Relaxed structures from a DFT study of these cases:
- an O vacancy with added N near the interface of amorphous SiO2 on amorphous InGaZnO4
- an O vacancy near the interface of amorphous SiO2 on amorphous InGaZnO4

They can include metastable forms and reference structures, such as a clean host or a free molecule. Learned potentials proposed many of the starting structures, and made any amorphous part.

A periodic cell (Ga20In20NO149Si35Zn20, charge +3), relaxed in r2SCAN:
245
Lattice="11 0 0 0 11 0 0 0 26.3236" pbc="T T T"
O 6.883 4.568 0.007
Si 9.335 10.121 0.109
O 7.636 9.991 0.174
O 4.713 10.288 0.194
O 6.72 1.919 0.405
O 1.561 7.478 0.536
O 9.763 0.571 0.559
Zn 8.849 2.178 0.608
O 4.652 3.78 0.611
Zn 0.47 5.792 0.557
Ga 6.295 0.181 0.731
O 2.167 2.505 0.766
In 5.426 5.826 0.937
O 2.048 10.403 0.853
O 9.569 6.041 1.008
O 6.639 7.517 1.181
O 10.024 9.045 1.154
In 8.639 7.595 1.88
Ga 0.927 8.771 1.857
Zn 3.067 3.873 1.977
In 1.917 1.015 2.217
O 9.14 3.278 2.182
O 1.129 4.755 2.19
O 6.087 10.838 2.514
Zn 4.632 9.419 2.6
O 4.366 5.43 2.724
O 2.743 8.469 2.815
Ga 10.771 3.64 2.878
O 0.013 7.537 3.121
O 6.056 2.873 3.216
O 0.741 10.253 3.209
O 0.558 2.074 3.437
Zn 7.915 2.554 3.416
O 3.523 10.95 3.361
O 3.209 2.56 3.488
Zn 3.724 7.028 3.721
O 8.196 8.54 3.689
Ga 5.626 4.548 3.81
Zn 0.901 5.963 3.798
Zn 7.481 10.308 3.797
In 5.078 1.221 4.022
O 7.071 5.686 3.962
Ga 2.295 9.8 4.136
O 8.602 0.886 4.16
O 5.157 8.297 4.229
O 10.453 4.6 4.52
In 10.665 0.602 4.639
Zn 6.86 7.461 4.849
In 9.997 8.196 4.812
O 2.465 6.155 4.941
Ga 2.553 2.139 5.163
O 6.306 10.918 5.306
In 8.498 5.018 5.386
O 1.701 0.525 5.494
O 4.847 4.569 5.496
O 7.414 3.246 5.6
O 2.664 9.005 5.724
O 10.142 9.951 5.829
O 4.217 1.749 5.936
Zn 5.074 9.365 5.911
O 8.668 7 5.972
In 7.97 1.236 6.223
Ga 3.203 4.944 6.223
O 0.222 7.108 6.209
O 10.144 1.909 6.285
Zn 10.92 3.706 6.269
O 1.937 3.505 6.359
Ga 1.968 7.488 6.5
Ga 5.808 3.615 6.785
O 6.285 8.005 6.87
In 2.132 10.479 7.297
O 9.535 4.802 7.377
O 6.272 1.915 7.511
O 2.958 6.258 7.462
Ga 10.032 6.678 7.575
O 4.321 10.157 7.56
Ga 4.674 0.981 7.656
Zn 10.02 9.962 7.737
O 6.739 4.97 7.756
Ga 7.514 8.959 7.815
O 8.063 10.757 7.829
O 4.149 3.836 7.946
Zn 10.549 1.724 8.223
O 1.7 8.591 8.203
O 2.898 1.237 8.382
Ga 2.488 3.062 8.389
Zn 5.851 6.651 8.385
O 9.198 8.218 8.401
O 0.414 0.015 8.53
O 8.699 2.237 8.534
Ga 8.131 4.027 8.619
O 0.676 3.261 8.861
O 0.305 6.228 8.988
Ga 7.177 1.296 9.172
In 2.392 6.873 9.393
O 4.442 7.575 9.436
O 6.832 8.926 9.538
O 5.479 0.588 9.582
In 4.822 9.588 9.707
Zn 4.92 3.889 9.844
Ga 10.917 4.66 9.845
O 6.739 3.175 9.877
Zn 0.977 9.426 9.873
O 9.062 4.599 10.167
O 3.119 3.009 10.294
O 6.476 6.156 10.473
O 3.667 5.485 10.557
O 2.88 10.053 10.641
In 2.761 1.067 10.684
In 8.5 8.806 10.673
O 10.286 9.808 10.759
O 8.428 0.946 11.139
O 1.504 7.901 11.102
Ga 7.988 5.629 11.329
Ga 4.9 6.709 11.254
Ga 10.233 0.445 11.536
O 0.684 4.897 11.526
Zn 2.561 4.308 11.582
O 9.076 7.051 11.725
O 0.887 1.248 11.788
In 7.561 2.741 11.787
O 4.772 8.466 11.948
O 5.525 2.568 12.235
In 0.202 6.85 12.348
O 9.868 2.885 12.472
O 7.562 9.319 12.543
In 2.751 8.91 12.619
O 7.511 4.576 12.741
O 3.466 0.977 12.756
Zn 7.833 0.163 13.136
O 4.618 5.832 13.117
O 5.849 0.092 13.288
Si 4.947 1.463 13.311
O 9.887 0.023 13.365
Ga 5.755 9.171 13.4
O 2.177 7.002 13.474
N 10.28 2.846 13.623
O 2.557 4.37 13.555
Zn 8.461 7.873 13.573
Zn 0.722 4.188 13.685
O 10.343 8.322 13.657
In 1.711 1.116 13.818
O 10.316 5.492 13.809
O 1.274 10.057 13.751
O 7.804 1.986 14.02
In 5.754 4.117 13.984
Si 3.204 5.852 13.963
Si 10.702 9.805 14.138
O 6.636 7.794 14.366
O 4.07 9.252 14.405
O 4.847 2.355 14.638
Si 8.993 2.495 14.949
Si 9.65 5.452 15.294
O 8.574 6.655 15.45
O 8.928 3.999 15.499
O 6.319 5.299 15.489
O 3.434 5.897 15.548
O 1.757 2.01 15.603
Si 6.901 6.754 15.611
O 10.24 9.979 15.675
O 9.65 1.507 16.012
Si 4.021 9.771 15.972
O 10.926 5.552 16.24
O 2.693 10.678 16.205
O 5.352 10.659 16.162
O 7.815 10.791 16.577
Si 9.409 10.995 16.634
Si 2.322 1.138 16.879
O 4.445 3.913 16.923
Si 3.56 5.242 17.037
O 6.498 7.457 16.991
O 4.105 8.593 17.062
Si 6.398 0.261 17.232
O 6.224 1.874 17.282
O 2.068 4.905 17.584
O 3.632 1.625 17.685
Si 0.55 5.454 17.726
Si 4.883 2.647 17.812
Si 5.14 7.629 17.873
O 1.161 1.066 17.981
O 4.336 6.243 18.035
O 9.929 10.789 18.126
O 0.546 6.958 18.308
O 10.592 4.479 18.571
O 6.211 10.701 18.735
Si 10.945 0.727 18.98
O 10.057 2.029 19.337
O 5.204 3.124 19.324
O 5.664 8.211 19.285
O 2.536 8.06 19.673
Si 1.075 7.363 19.777
Si 10.33 3.527 19.855
Si 5.725 9.716 19.927
O 0.485 10.997 20.295
O 3.083 4.112 20.436
O 4.196 9.985 20.395
O 0.072 8.406 20.493
Si 4.661 3.884 20.639
O 1.194 6.004 20.633
O 9.092 4.09 20.747
O 0.656 3.454 20.759
O 5.289 5.367 20.857
Si 3.258 8.787 20.942
Si 1.728 4.575 21.152
Si 0.568 9.735 21.298
O 6.617 9.86 21.256
O 4.05 7.638 21.774
O 2.084 9.472 21.816
O 4.941 3.013 21.97
Si 5.029 6.39 22.088
Si 8.798 3.965 22.335
O 6.486 6.962 22.451
O 7.5 3.051 22.583
O 10.676 10 22.59
O 1.911 4.701 22.74
Si 6.637 10.394 22.811
O 5.97 0.862 22.924
O 8.893 8.081 22.885
Si 6.049 2.46 23.006
O 10.141 3.405 23.037
O 8.552 5.423 23.075
O 8.206 10.625 23.162
O 4.385 5.529 23.336
Si 7.863 6.904 23.252
Si 9.378 9.555 23.403
Si 2.938 5.038 23.923
O 5.958 9.382 23.857
O 5.714 2.936 24.527
Si 10.571 3.428 24.601
O 2.975 3.678 24.826
O 2.386 6.325 24.756
O 0.732 2.336 24.866
O 7.587 6.955 24.866
O 9.746 9.548 24.974
O 2.834 9.08 25.112
O 2.985 0.903 25.19
O 10.913 4.922 25.185
O 9.129 3.177 25.348
Si 2.244 2.358 25.463
In 8.717 5.279 25.639
In 6.183 8.462 25.639
Si 2.764 7.563 25.727
Si 3.131 10.456 25.947
Si 5.939 3.238 26.095
O 4.318 7.289 26.216

A periodic cell (Ga20In20NO149Si35Zn20, charge +4, net moment 1 μB), relaxed in r2SCAN:
245
Lattice="11 0 0 0 11 0 0 0 26.3236" pbc="T T T"
Si 9.255 10.182 0.115
O 7.556 10.053 0.207
O 6.618 1.956 0.374
O 4.542 10.348 0.365
O 9.702 0.621 0.586
Zn 8.741 2.218 0.637
O 4.558 3.831 0.567
Zn 0.408 5.814 0.576
O 1.501 7.5 0.553
O 1.989 2.588 0.726
Ga 6.206 0.228 0.751
O 1.836 10.446 0.803
In 5.389 5.865 0.919
O 9.518 6.012 1.086
O 9.949 9.079 1.129
O 6.711 7.48 1.159
Ga 0.792 8.853 1.834
Zn 2.939 3.973 1.88
In 8.674 7.615 1.996
In 1.656 1.091 2.141
O 9.065 3.153 2.302
O 0.991 4.822 2.273
Zn 4.399 9.564 2.417
O 6.008 10.975 2.552
O 4.258 5.513 2.665
O 2.439 8.575 2.84
Ga 10.632 3.726 2.978
O 3.32 0.056 3.201
O 6.004 3.005 3.193
O 10.745 7.621 3.158
O 0.558 10.434 3.179
O 3.115 2.684 3.346
Zn 7.816 2.562 3.599
Zn 3.482 7.099 3.565
O 0.541 2.224 3.673
In 4.856 1.381 3.79
Ga 5.49 4.646 3.783
O 8.071 8.65 3.789
Zn 0.667 6.065 3.883
O 4.957 8.371 3.933
O 6.995 5.733 3.971
Zn 7.206 10.381 3.979
Ga 2.12 9.97 4.146
O 8.458 0.846 4.37
O 10.203 4.677 4.592
Zn 6.592 7.529 4.58
In 10.571 0.623 4.746
O 2.332 6.228 4.896
In 9.865 8.312 4.935
Ga 2.312 2.326 4.968
O 5.722 0.025 5.342
O 1.785 0.609 5.45
O 4.771 4.784 5.486
In 8.245 5.12 5.543
O 4.157 2.158 5.747
O 7.271 3.211 5.668
O 2.656 9.066 5.663
Zn 4.758 9.22 5.765
O 10.802 9.855 5.907
Ga 3.065 5.007 6.161
O 0.17 7.034 6.161
O 8.56 7.143 6.175
O 1.784 3.606 6.279
Zn 10.774 3.727 6.274
In 7.923 1.275 6.431
O 10.079 1.902 6.41
Ga 1.898 7.57 6.461
O 6.039 7.889 6.582
Ga 5.545 3.527 6.685
Ga 4.618 0.781 6.911
O 8.222 10.235 6.915
In 1.954 10.509 7.286
O 9.377 4.789 7.403
O 3.139 6.431 7.355
Ga 7.544 8.586 7.473
O 4.244 10.102 7.538
O 6.011 1.799 7.586
Ga 10.058 6.634 7.6
O 6.543 4.9 7.696
Zn 9.976 9.837 7.726
Zn 5.271 6.545 7.803
O 3.958 3.937 7.896
O 2.947 1.21 8.208
O 1.654 8.571 8.166
Zn 10.392 1.672 8.358
Ga 2.408 2.96 8.36
O 8.386 2.083 8.539
O 9.19 8.057 8.485
Ga 7.981 4.026 8.606
O 0.281 10.971 8.597
O 0.593 3.171 8.846
O 0.438 6.096 8.813
O 6.918 9.192 9.167
Ga 6.674 1.559 9.336
In 2.431 6.86 9.371
O 4.521 7.501 9.388
In 4.899 9.549 9.544
Zn 4.774 4.015 9.75
Ga 10.946 4.636 9.793
Zn 0.992 9.448 9.892
O 6.623 3.346 9.97
O 5.383 0.557 10.118
O 9.075 4.492 10.116
O 3.064 2.991 10.282
In 8.322 8.553 10.549
In 3.249 0.998 10.568
O 3.746 5.474 10.639
O 2.977 9.998 10.566
O 6.818 6.624 10.682
O 10.192 9.529 10.71
O 1.615 7.923 11.05
Ga 5.043 6.746 11.18
O 8.601 0.919 11.287
Ga 8.148 5.6 11.327
O 0.814 5.062 11.356
Ga 10.272 0.129 11.518
O 1.007 0.82 11.618
Zn 2.534 4.238 11.698
O 9.3 6.934 11.784
In 7.844 2.692 11.882
O 4.886 8.481 11.914
O 10.518 2.92 12.103
O 5.763 2.495 12.33
In 0.374 6.846 12.304
N 0.586 2.662 12.47
O 7.654 9.222 12.519
In 2.893 8.875 12.555
O 7.67 4.54 12.708
O 3.58 0.986 12.789
O 4.75 5.905 13.104
Zn 8.006 0.088 13.207
Si 5.092 1.379 13.338
O 6.011 0.041 13.414
O 2.286 6.943 13.401
Ga 5.899 9.085 13.391
O 10.043 10.758 13.375
Zn 8.584 7.757 13.54
In 1.659 0.9 13.664
O 2.817 4.295 13.67
In 5.883 4.162 13.781
O 10.493 8.058 13.817
O 1.402 9.845 13.868
O 8.143 1.983 13.993
Si 3.332 5.846 13.955
Si 10.814 9.578 14.234
O 10.067 3.811 14.442
O 6.799 7.737 14.437
O 4.209 9.181 14.401
O 4.953 2.349 14.647
Si 9.124 2.595 15.128
Zn 3.269 3.134 15.191
O 8.6 6.176 15.18
O 6.161 5.216 15.454
O 2.068 1.675 15.554
Si 9.526 4.886 15.586
O 3.479 5.952 15.568
Si 7.01 6.55 15.558
O 10.266 9.822 15.733
O 9.935 1.401 15.877
Si 4.193 9.618 15.989
O 10.844 5.518 16.238
O 5.385 10.685 16.183
O 8.584 3.7 16.251
O 2.794 10.337 16.421
O 7.875 10.945 16.49
Si 9.49 10.982 16.583
O 4.164 3.804 16.877
Si 2.414 0.82 16.959
O 6.834 7.165 17.039
O 4.488 8.396 16.981
Si 3.573 5.348 17.075
Si 6.461 0.293 17.223
O 6.184 1.899 17.32
O 2.07 5.144 17.618
O 3.655 1.493 17.738
Si 0.494 5.55 17.714
Si 4.827 2.605 17.849
O 1.169 0.903 17.936
Si 5.472 7.468 17.877
O 4.573 6.118 18.057
O 9.894 10.774 18.117
O 0.383 7.045 18.298
O 10.63 4.51 18.574
O 6.343 10.664 18.707
Si 10.924 0.699 18.959
O 10.112 2.057 19.235
O 5.103 3.233 19.288
O 5.918 8.14 19.269
O 2.459 8.024 19.604
Si 10.339 3.533 19.827
Si 0.965 7.407 19.762
Si 5.808 9.663 19.873
O 4.226 9.879 20.163
O 0.433 0.056 20.326
O 3.047 4.283 20.449
O 0.029 8.48 20.512
Si 4.608 3.963 20.648
O 1.049 6.044 20.615
O 9.063 4.043 20.687
O 0.644 3.473 20.77
Si 3.245 8.774 20.819
O 5.339 5.389 20.887
Si 1.655 4.655 21.157
Si 0.575 9.787 21.314
O 6.558 9.86 21.277
O 4.023 7.644 21.687
O 2.13 9.536 21.711
O 4.852 3.02 21.931
Si 5.009 6.43 22.09
Si 8.736 4.003 22.273
O 7.411 3.133 22.542
O 6.427 7.057 22.507
O 1.831 4.806 22.743
O 10.737 10.015 22.653
Si 6.635 10.446 22.81
O 5.946 0.904 22.89
O 8.524 5.494 22.923
O 8.867 8.153 22.856
Si 5.982 2.502 22.971
O 10.044 3.439 23.032
O 8.221 10.7 23.069
Si 7.862 6.949 23.205
O 4.33 5.566 23.317
Si 9.368 9.618 23.381
Si 2.886 5.08 23.918
O 5.994 9.487 23.935
O 5.628 2.973 24.489
Si 10.481 3.461 24.591
O 0.643 2.357 24.803
O 2.898 3.694 24.783
O 2.382 6.345 24.807
O 7.628 6.964 24.831
O 9.64 9.62 24.973
O 2.779 9.113 25.133
O 2.905 0.943 25.215
O 10.842 4.951 25.189
Si 2.14 2.396 25.425
O 9.059 3.213 25.377
In 6.262 8.45 25.642
In 8.667 5.314 25.694
Si 2.726 7.6 25.764
Si 3.001 10.495 25.975
Si 5.845 3.275 26.057
O 6.804 4.595 26.294
O 4.292 7.378 26.27

A periodic cell (Ga20In20NO149Si35Zn20, charge +3, net moment 2 μB), relaxed in r2SCAN:
245
Lattice="11 0 0 0 11 0 0 0 26.3236" pbc="T T T"
O 6.822 4.587 0.017
Si 9.259 10.169 0.111
O 7.561 10.042 0.192
O 4.552 10.338 0.343
O 6.62 1.942 0.361
O 4.557 3.827 0.548
O 9.701 0.615 0.561
Zn 8.753 2.217 0.626
Zn 0.406 5.807 0.596
O 1.496 7.496 0.553
Ga 6.209 0.215 0.747
O 1.989 2.585 0.712
O 1.853 10.446 0.8
In 5.383 5.86 0.928
O 9.514 6.015 1.084
O 9.944 9.073 1.137
O 6.703 7.478 1.154
Zn 2.934 3.964 1.882
Ga 0.79 8.839 1.856
In 8.665 7.608 2.005
In 1.684 1.084 2.146
O 9.064 3.152 2.29
O 0.988 4.813 2.281
Zn 4.407 9.537 2.44
O 6.01 10.946 2.542
O 4.252 5.494 2.664
O 2.444 8.556 2.849
Ga 10.628 3.713 2.992
O 3.333 0.024 3.212
O 5.994 2.985 3.165
O 10.745 7.6 3.159
O 0.569 10.419 3.163
O 3.103 2.638 3.317
Zn 7.812 2.552 3.586
Zn 3.481 7.08 3.593
O 0.535 2.202 3.654
In 4.864 1.356 3.794
Ga 5.497 4.626 3.777
O 8.061 8.627 3.79
Zn 0.662 6.047 3.92
O 6.999 5.714 3.968
O 4.963 8.342 3.954
Zn 7.198 10.357 3.993
Ga 2.115 9.955 4.162
O 8.449 0.83 4.342
O 10.201 4.659 4.605
Zn 6.598 7.5 4.622
In 10.563 0.611 4.729
O 2.335 6.214 4.912
In 9.854 8.284 4.939
Ga 2.317 2.305 4.962
O 5.727 0.002 5.339
O 1.782 0.587 5.438
O 4.765 4.761 5.467
O 7.258 3.19 5.633
In 8.232 5.098 5.566
O 4.152 2.132 5.727
O 2.65 9.04 5.677
Zn 4.757 9.203 5.788
O 10.797 9.837 5.868
O 1.791 3.597 6.242
Ga 3.075 4.997 6.183
O 0.166 7.015 6.165
O 8.549 7.122 6.169
Zn 10.786 3.718 6.313
In 7.909 1.264 6.412
O 10.055 1.899 6.371
Ga 1.892 7.55 6.499
O 6.039 7.872 6.607
Ga 5.545 3.522 6.679
Ga 4.59 0.776 6.932
O 8.223 10.229 6.892
In 1.967 10.483 7.295
O 9.368 4.782 7.42
O 3.119 6.409 7.388
Ga 7.538 8.596 7.486
O 4.248 10.084 7.55
O 6.002 1.789 7.564
O 6.562 4.902 7.649
Ga 10.057 6.627 7.616
Zn 9.994 9.846 7.696
O 3.965 3.931 7.872
Zn 5.285 6.544 7.872
O 2.961 1.2 8.176
O 1.632 8.55 8.191
Zn 10.369 1.649 8.323
Ga 2.417 2.947 8.352
O 8.37 2.071 8.513
O 9.21 8.091 8.454
O 0.303 10.986 8.532
Ga 7.971 4.025 8.617
O 0.579 3.163 8.731
O 0.411 6.068 8.823
O 6.913 9.197 9.174
Ga 6.649 1.539 9.319
In 2.398 6.827 9.431
O 4.485 7.502 9.409
In 4.883 9.537 9.595
Zn 4.763 4.022 9.769
Ga 10.948 4.572 9.781
O 6.6 3.336 9.913
Zn 0.961 9.396 9.931
O 5.348 0.555 10.108
O 3.074 2.982 10.237
O 9.068 4.439 10.158
In 8.403 8.675 10.516
In 3.15 0.986 10.586
O 6.752 6.488 10.586
O 2.918 9.971 10.581
O 3.741 5.466 10.67
O 10.197 9.747 10.655
O 1.526 7.844 11.107
Ga 5.051 6.726 11.216
O 8.644 1.048 11.257
O 0.845 4.896 11.309
Ga 8.182 5.688 11.331
Ga 10.362 0.334 11.504
O 1.05 1.045 11.589
O 9.291 7.078 11.63
Zn 2.558 4.18 11.714
In 7.841 2.811 11.778
O 4.856 8.486 11.914
O 5.785 2.574 12.297
In 0.355 6.652 12.426
O 7.624 9.271 12.454
In 2.833 8.844 12.57
O 7.709 4.606 12.706
O 3.625 1.076 12.756
Zn 7.984 0.131 13.057
O 4.845 5.93 13.133
Si 5.139 1.448 13.299
O 10.036 10.896 13.34
O 5.999 0.072 13.377
O 2.353 6.928 13.433
Ga 5.876 9.126 13.379
O 10.316 2.676 13.528
Zn 8.617 7.849 13.488
In 1.72 1.035 13.608
O 10.311 5.402 13.638
N 0.542 2.941 13.691
O 2.937 4.291 13.656
O 10.503 8.225 13.693
O 1.42 9.981 13.824
In 5.999 4.2 13.854
O 7.966 2 13.966
Si 3.417 5.845 13.959
Si 10.824 9.708 14.163
O 6.809 7.817 14.417
O 4.189 9.203 14.415
O 5.037 2.389 14.639
Si 9.18 2.492 14.874
Si 9.831 5.388 15.137
Zn 3.341 3.141 15.189
O 8.727 6.569 15.395
O 9.11 3.954 15.493
O 6.388 5.286 15.493
O 2.18 1.681 15.59
O 3.58 5.911 15.578
Si 7.099 6.705 15.605
O 10.301 9.91 15.685
O 9.815 1.456 15.92
Si 4.164 9.621 16.003
O 0.088 5.581 16.122
O 5.371 10.674 16.21
O 2.783 10.339 16.48
O 7.866 10.867 16.525
Si 9.475 10.985 16.578
O 4.242 3.794 16.898
Si 2.458 0.842 16.99
O 4.41 8.401 17.016
Si 3.635 5.331 17.092
O 6.805 7.33 17.063
Si 6.462 0.268 17.236
O 6.232 1.886 17.334
Si 0.56 5.557 17.649
O 2.14 5.133 17.658
O 3.705 1.481 17.806
Si 4.876 2.592 17.876
Si 5.437 7.513 17.9
O 1.197 0.968 17.953
O 4.623 6.114 18.077
O 9.926 10.793 18.102
O 0.427 7.043 18.269
O 10.649 4.526 18.488
O 6.329 10.673 18.736
Si 10.94 0.732 18.945
O 10.11 2.084 19.216
O 5.163 3.237 19.31
O 5.852 8.162 19.318
O 2.476 8.061 19.599
Si 0.987 7.423 19.73
Si 10.358 3.574 19.764
Si 5.789 9.688 19.908
O 4.217 9.928 20.231
O 0.427 0.078 20.319
O 3.076 4.285 20.445
O 0.032 8.492 20.47
O 9.094 4.089 20.648
O 1.085 6.073 20.605
O 0.661 3.507 20.711
Si 4.637 3.974 20.652
Si 3.236 8.796 20.838
O 5.353 5.407 20.898
Si 1.676 4.673 21.132
Si 0.558 9.796 21.291
O 6.565 9.88 21.3
O 4.003 7.654 21.702
O 2.102 9.539 21.721
O 4.872 3.037 21.941
Si 5.001 6.446 22.095
Si 8.756 4.02 22.232
O 7.442 3.125 22.492
O 6.412 7.083 22.519
O 10.71 10.017 22.626
O 1.835 4.804 22.724
Si 6.629 10.458 22.834
O 5.954 0.922 22.915
O 8.51 5.502 22.889
O 8.857 8.155 22.855
Si 6.014 2.522 22.967
O 10.06 3.467 23.008
O 8.213 10.702 23.114
Si 7.852 6.95 23.202
O 4.326 5.574 23.317
Si 9.364 9.614 23.387
Si 2.881 5.078 23.909
O 5.972 9.497 23.947
O 5.683 3.021 24.479
Si 10.482 3.467 24.573
O 0.643 2.361 24.785
O 2.9 3.687 24.764
O 2.37 6.339 24.8
O 7.622 6.95 24.828
O 9.662 9.597 24.974
O 2.775 9.106 25.128
O 2.904 0.938 25.2
O 10.839 4.95 25.191
Si 2.139 2.392 25.414
O 9.055 3.208 25.351
In 6.247 8.445 25.644
In 8.667 5.309 25.699
Si 2.717 7.593 25.762
Si 3.008 10.49 25.967
Si 5.86 3.277 26.062
O 4.284 7.364 26.262

A periodic cell (Ga20In20NO149Si35Zn20, charge +3, net moment 2 μB), relaxed in r2SCAN:
245
Lattice="11 0 0 0 11 0 0 0 26.3236" pbc="T T T"
O 6.832 4.561 0.034
Si 9.281 10.151 0.073
O 7.58 10.019 0.155
O 4.562 10.318 0.35
O 6.631 1.92 0.382
O 9.713 0.597 0.534
O 1.508 7.48 0.544
Zn 8.756 2.191 0.644
O 4.561 3.81 0.553
Zn 0.418 5.795 0.591
Ga 6.231 0.185 0.744
O 2.002 2.578 0.71
O 1.858 10.436 0.794
In 5.394 5.839 0.936
O 9.528 6.001 1.086
O 9.959 9.056 1.105
O 6.72 7.456 1.158
Ga 0.798 8.843 1.837
Zn 2.934 3.961 1.889
In 8.684 7.602 2
In 1.686 1.085 2.144
O 9.061 3.144 2.294
O 0.99 4.812 2.284
Zn 4.407 9.537 2.427
O 6.023 10.932 2.539
O 4.252 5.489 2.666
O 2.431 8.556 2.846
Ga 10.618 3.725 2.994
O 10.737 7.604 3.149
O 3.335 0.023 3.2
O 5.988 2.987 3.16
O 0.567 10.43 3.15
O 3.105 2.635 3.32
O 0.533 2.216 3.647
Zn 7.807 2.568 3.601
Zn 3.47 7.077 3.579
In 4.867 1.352 3.788
Ga 5.49 4.621 3.789
O 8.057 8.619 3.79
Zn 0.654 6.053 3.919
O 4.948 8.343 3.935
O 6.993 5.711 3.989
Zn 7.203 10.36 4
Ga 2.111 9.963 4.153
O 8.448 0.835 4.347
O 10.178 4.679 4.601
Zn 6.573 7.502 4.592
In 10.564 0.631 4.717
O 2.33 6.219 4.905
In 9.852 8.291 4.928
Ga 2.323 2.317 4.969
O 5.722 0.001 5.33
O 1.784 0.597 5.43
O 4.751 4.76 5.473
O 7.251 3.189 5.622
In 8.198 5.111 5.613
O 4.16 2.138 5.728
O 2.654 9.058 5.669
Zn 4.759 9.205 5.778
O 10.791 9.853 5.84
O 0.169 7.035 6.145
O 1.782 3.607 6.239
Ga 3.063 5.005 6.19
O 8.556 7.151 6.214
Zn 10.779 3.737 6.291
In 7.917 1.28 6.418
O 10.062 1.913 6.37
Ga 1.897 7.567 6.481
O 6.037 7.869 6.587
Ga 5.53 3.518 6.682
Ga 4.597 0.781 6.936
O 8.213 10.246 6.917
In 1.982 10.508 7.292
O 9.376 4.796 7.431
O 3.112 6.428 7.377
Ga 7.562 8.576 7.457
O 4.26 10.082 7.543
O 6.007 1.793 7.567
O 6.576 4.91 7.614
Ga 10.07 6.654 7.605
Zn 10.014 9.886 7.662
O 3.962 3.943 7.89
Zn 5.29 6.56 7.885
O 2.988 1.206 8.177
O 1.626 8.577 8.176
Zn 10.373 1.682 8.328
Ga 2.431 2.941 8.397
O 0.314 0.015 8.524
O 8.374 2.092 8.506
O 9.28 8.148 8.453
Ga 7.949 4.042 8.636
O 0.594 3.173 8.784
O 0.411 6.077 8.799
O 6.922 9.077 9.167
Ga 6.662 1.554 9.324
In 2.366 6.856 9.41
O 4.455 7.507 9.411
In 4.905 9.521 9.566
Zn 4.774 4.071 9.793
Ga 10.889 4.605 9.761
O 6.584 3.331 9.914
Zn 1.005 9.448 9.927
O 5.397 0.514 10.102
O 9.026 4.471 10.166
O 3.104 2.969 10.269
O 6.578 6.222 10.522
In 8.511 8.78 10.46
O 3.623 5.477 10.633
O 2.953 9.985 10.594
In 3.253 0.991 10.679
O 10.286 9.829 10.724
O 1.518 7.875 11.103
O 8.705 1.106 11.242
Ga 4.966 6.681 11.218
O 0.741 4.96 11.309
Ga 8.074 5.686 11.352
Ga 10.437 0.438 11.553
Zn 2.445 4.189 11.642
O 9.216 7.082 11.575
O 1.137 1.138 11.715
In 7.827 2.835 11.826
O 4.863 8.413 11.961
O 5.805 2.493 12.304
In 0.311 6.703 12.413
O 7.619 9.307 12.352
In 2.843 8.872 12.577
O 3.684 0.973 12.828
O 10.536 3.056 12.761
O 7.633 4.624 12.768
Zn 8.014 0.142 13.006
O 4.674 5.729 13.11
O 6.072 0.057 13.445
Si 5.181 1.435 13.391
Zn 8.629 7.916 13.375
Ga 5.91 9.138 13.37
O 10.039 10.95 13.358
O 2.294 6.993 13.463
O 2.471 4.359 13.627
In 1.816 1.099 13.721
O 10.199 5.565 13.746
O 10.484 8.283 13.652
O 1.425 10.029 13.806
O 8.15 1.977 13.942
N 10.801 2.718 13.912
Si 3.261 5.79 13.929
In 5.913 4.143 13.993
Si 10.838 9.757 14.147
O 6.963 7.839 14.378
O 4.232 9.222 14.408
O 5.048 2.375 14.69
Si 9.253 2.452 14.976
Zn 1.39 3.885 15.165
Si 9.719 5.392 15.232
O 9.027 3.937 15.526
O 6.402 5.4 15.473
O 3.47 5.819 15.537
O 1.977 2.067 15.592
Si 7.113 6.794 15.662
O 10.343 9.922 15.682
O 8.755 6.565 15.784
Si 4.146 9.775 15.95
O 9.79 1.454 16.1
O 0.174 5.238 16.087
O 2.829 10.728 16.154
O 5.459 10.662 16.224
O 7.932 10.748 16.675
Si 9.527 10.925 16.657
Si 2.481 1.142 16.893
O 4.608 3.907 16.939
Si 3.705 5.221 17.026
O 6.559 7.536 16.979
O 4.144 8.613 17.067
Si 6.513 0.239 17.293
O 6.364 1.858 17.354
O 2.187 4.781 17.521
O 3.76 1.637 17.721
Si 0.662 5.358 17.67
Si 5.027 2.642 17.844
O 1.272 1.087 17.939
Si 5.203 7.658 17.855
O 4.407 6.258 18.021
O 10.096 10.702 18.134
O 0.624 6.892 18.151
O 10.678 4.425 18.518
O 6.264 10.699 18.798
Si 0.07 0.7 18.952
O 10.158 1.985 19.298
O 5.689 8.205 19.296
O 5.272 3.137 19.361
Si 1.073 7.36 19.649
O 2.54 8.042 19.588
Si 10.383 3.486 19.822
Si 5.721 9.703 19.952
O 0.626 -0.001 20.276
O 0.062 8.42 20.332
O 3.115 4.194 20.402
O 4.172 9.956 20.375
O 1.153 6.005 20.517
Si 4.679 3.896 20.65
O 9.11 4.021 20.669
O 0.693 3.463 20.755
O 5.364 5.347 20.901
Si 3.242 8.738 20.89
Si 1.739 4.624 21.11
Si 0.568 9.697 21.23
O 6.558 9.831 21.316
O 4.018 7.582 21.717
O 2.051 9.356 21.79
O 4.867 3.001 21.978
Si 5.031 6.387 22.099
Si 8.758 3.961 22.254
O 7.445 3.066 22.508
O 6.442 7.04 22.495
O 10.638 9.978 22.494
O 1.903 4.82 22.691
O 5.939 0.875 22.942
O 8.517 5.445 22.904
O 8.873 8.097 22.86
Si 6.604 10.408 22.85
Si 6.012 2.474 22.991
O 10.068 3.414 23.024
O 8.184 10.645 23.143
Si 7.864 6.898 23.205
O 4.383 5.535 23.35
Si 9.359 9.573 23.36
Si 2.92 5.06 23.909
O 5.934 9.44 23.948
O 5.695 2.981 24.502
Si 10.492 3.434 24.589
O 0.656 2.331 24.794
O 2.908 3.664 24.753
O 2.396 6.32 24.794
O 7.623 6.91 24.829
O 9.717 9.591 24.937
O 2.791 9.089 25.129
O 2.923 0.921 25.204
O 10.852 4.922 25.192
Si 2.154 2.373 25.415
O 9.066 3.182 25.367
In 6.252 8.409 25.647
In 8.676 5.279 25.713
Si 2.733 7.574 25.759
Si 3.02 10.473 25.969
Si 5.868 3.252 26.081
O 4.296 7.345 26.27
